Relaxed structures: Sc5Pd2As

One point defect at a time was put into Sc5Pd2As: Sc vacancy (11-fold site); Pd vacancy; As-on-Pd antisite. The perfect cell has 32 atoms. Its lattice was held, and the atoms relaxed.

Sc5Pd2As (Fmmm), relaxed in r2SCAN:
{"group": "Fmmm", "cell": {"a": 9.708, "b": 9.708, "c": 13.558}, "sites": [["As", "8f", 0.25, 0.25, 0.25], ["Pd", "8g", 0.1398, 0, 0.5], ["Pd", "8h", 0, 0.1396, 0], ["Sc", "8e", 0.25, 0.25, 0], ["Sc", "16m", 0, 0.1598, 0.3486], ["Sc", "16n", 0.1596, 0, 0.1515]]}

Sc5Pd2As (Fmmm), relaxed in PBEsol:
{"group": "Fmmm", "cell": {"a": 9.69, "b": 9.69, "c": 13.209}, "sites": [["As", "8f", 0.25, 0.25, 0.25], ["Pd", "8g", 0.1389, 0, 0.5], ["Pd", "8h", 0, 0.1388, 0], ["Sc", "8e", 0.25, 0.25, 0], ["Sc", "16m", 0, 0.1595, 0.3485], ["Sc", "16n", 0.1594, 0, 0.1516]]}

A neutral Sc vacancy (11-fold site) in Sc5Pd2As (Fmmm), 32-atom cell, relaxed in r2SCAN:
31
Lattice="-3.4322 3.4322 -6.7791 3.4322 -3.4322 -6.7791 -6.8645 -6.8645 0" pbc="T T T"
Sc -3.716 -3.283 -13.049
Sc -4.566 -5.868 -11.539
Sc -2.173 -0.969 -11.52
As -3.368 -3.548 -10.24
As -6.833 -6.819 -10.093
Sc -4.629 -1.196 -9.138
Sc -4.527 -7.96 -8.926
Sc -2.406 1.027 -8.853
Sc -2.312 -5.744 -8.77
Sc -1.199 -2.411 -8.831
Sc -5.591 -4.481 -8.711
Sc -0.095 -0.005 -6.994
Pd -7.738 -4.306 -6.896
Pd -2.597 -7.921 -6.792
Pd -4.489 -6.03 -6.792
Pd -0.787 -4.219 -6.769
Pd -5.754 -2.322 -6.831
Pd 1.125 -2.307 -6.776
Pd -2.619 -1.106 -6.843
Pd -4.538 0.813 -6.843
Sc -3.283 -3.716 -6.27
Sc -5.868 -4.566 -4.76
Sc -2.326 1.107 -4.847
Sc -4.45 -7.883 -4.665
Sc -0.969 -2.173 -4.741
Sc -4.52 -1.088 -4.746
As -3.548 -3.368 -3.461
As -6.819 -6.833 -3.314
Sc -2.411 -1.199 -2.052
Sc -4.481 -5.591 -1.932
Sc -0.005 -0.095 -0.215

A neutral Sc vacancy (11-fold site) in Sc5Pd2As (Fmmm), 32-atom cell, relaxed in PBEsol:
31
Lattice="-3.4261 3.4261 -6.6047 3.4261 -3.4261 -6.6047 -6.8521 -6.8521 0" pbc="T T T"
Sc -3.663 -3.308 -12.783
Sc -4.541 -5.85 -11.245
Sc -2.179 -0.991 -11.223
As -3.351 -3.53 -9.963
As -6.819 -6.828 -9.849
Sc -4.636 -1.21 -8.92
Sc -4.512 -7.938 -8.679
Sc -1.171 -2.403 -8.593
Sc -2.406 1.02 -8.608
Sc -2.309 -5.735 -8.545
Sc -5.592 -4.49 -8.518
Sc -0.077 -0.001 -6.775
Pd -7.719 -4.293 -6.731
Pd -5.763 -2.337 -6.664
Pd -2.614 -1.082 -6.677
Pd -4.508 0.813 -6.677
Pd -2.585 -7.888 -6.597
Pd -4.462 -6.011 -6.597
Pd -0.805 -4.231 -6.562
Pd 1.1 -2.326 -6.59
Sc -3.308 -3.663 -6.178
Sc -2.327 1.1 -4.71
Sc -5.85 -4.541 -4.641
Sc -0.991 -2.179 -4.618
Sc -4.506 -1.08 -4.613
Sc -4.456 -7.882 -4.519
As -3.53 -3.351 -3.359
As -6.828 -6.819 -3.244
Sc -2.403 -1.171 -1.988
Sc -4.49 -5.592 -1.913
Sc -0.001 -0.077 -0.17

A neutral Pd vacancy in Sc5Pd2As (Fmmm), 32-atom cell, relaxed in r2SCAN:
{"group": "Cmm2", "cell": {"a": 9.708, "b": 13.558, "c": 9.708}, "sites": [["As", "4c", 0.25, 0.25, 0.4995], ["As", "4c", 0.25, 0.25, 0.9988], ["Pd", "2a", 0, 0, 0.1065], ["Pd", "2a", 0, 0, 0.3892], ["Pd", "2b", 0, 0.5, 0.6372], ["Pd", "4d", 0.1398, 0, 0.7489], ["Pd", "4d", 0.1404, 0.5, 0.2452], ["Sc", "4d", 0.2479, 0.5, 0.9953], ["Sc", "4d", 0.249, 0.5, 0.5032], ["Sc", "4e", 0, 0.1526, 0.588], ["Sc", "4e", 0, 0.1534, 0.9082], ["Sc", "4e", 0, 0.3465, 0.0933], ["Sc", "4e", 0, 0.3524, 0.4115], ["Sc", "8f", 0.1596, 0.3465, 0.7493], ["Sc", "8f", 0.1609, 0.1502, 0.2492]]}

A neutral Pd vacancy in Sc5Pd2As (Fmmm), 32-atom cell, relaxed in PBEsol:
{"group": "Cmm2", "cell": {"a": 9.69, "b": 13.209, "c": 9.69}, "sites": [["As", "4c", 0.25, 0.25, 0.4998], ["As", "4c", 0.25, 0.25, 0.9986], ["Pd", "2a", 0, 0, 0.1071], ["Pd", "2a", 0, 0, 0.3878], ["Pd", "2b", 0, 0.5, 0.6376], ["Pd", "4d", 0.1392, 0, 0.7491], ["Pd", "4d", 0.1395, 0.5, 0.2456], ["Sc", "4d", 0.2477, 0.5, 0.9955], ["Sc", "4d", 0.2492, 0.5, 0.5033], ["Sc", "4e", 0, 0.1525, 0.5883], ["Sc", "4e", 0, 0.1527, 0.908], ["Sc", "4e", 0, 0.3468, 0.0922], ["Sc", "4e", 0, 0.3525, 0.4118], ["Sc", "8f", 0.159, 0.3464, 0.7494], ["Sc", "8f", 0.1605, 0.1505, 0.2491]]}

A neutral As-on-Pd antisite in Sc5Pd2As (Fmmm), 32-atom cell, relaxed in r2SCAN:
{"group": "Cmm2", "cell": {"a": 9.708, "b": 13.558, "c": 9.708}, "sites": [["As", "2b", 0, 0.5, 0.889], ["As", "4c", 0.25, 0.25, 0.5014], ["As", "4c", 0.25, 0.25, 0.9977], ["Pd", "2a", 0, 0, 0.117], ["Pd", "2a", 0, 0, 0.3958], ["Pd", "2b", 0, 0.5, 0.6166], ["Pd", "4d", 0.1364, 0, 0.7445], ["Pd", "4d", 0.1415, 0.5, 0.2494], ["Sc", "4d", 0.2406, 0, 0.0011], ["Sc", "4d", 0.2493, 0.5, 0.5007], ["Sc", "4e", 0, 0.1526, 0.9076], ["Sc", "4e", 0, 0.1545, 0.589], ["Sc", "4e", 0, 0.3484, 0.0871], ["Sc", "4e", 0, 0.351, 0.4075], ["Sc", "8f", 0.1592, 0.1528, 0.2515], ["Sc", "8f", 0.1625, 0.3498, 0.7509]]}

A neutral As-on-Pd antisite in Sc5Pd2As (Fmmm), 32-atom cell, relaxed in PBEsol:
{"group": "Cmm2", "cell": {"a": 9.69, "b": 13.209, "c": 9.69}, "sites": [["As", "2b", 0, 0.5, 0.8878], ["As", "4c", 0.25, 0.25, 0.5015], ["As", "4c", 0.25, 0.25, 0.9978], ["Pd", "2a", 0, 0, 0.1164], ["Pd", "2a", 0, 0, 0.3943], ["Pd", "2b", 0, 0.5, 0.617], ["Pd", "4d", 0.1361, 0, 0.7452], ["Pd", "4d", 0.1402, 0.5, 0.2489], ["Sc", "4d", 0.2436, 0, 0.001], ["Sc", "4d", 0.2493, 0.5, 0.5015], ["Sc", "4e", 0, 0.1513, 0.9073], ["Sc", "4e", 0, 0.1548, 0.5893], ["Sc", "4e", 0, 0.3476, 0.0858], ["Sc", "4e", 0, 0.3512, 0.4073], ["Sc", "8f", 0.1592, 0.1526, 0.2518], ["Sc", "8f", 0.1616, 0.3494, 0.7517]]}
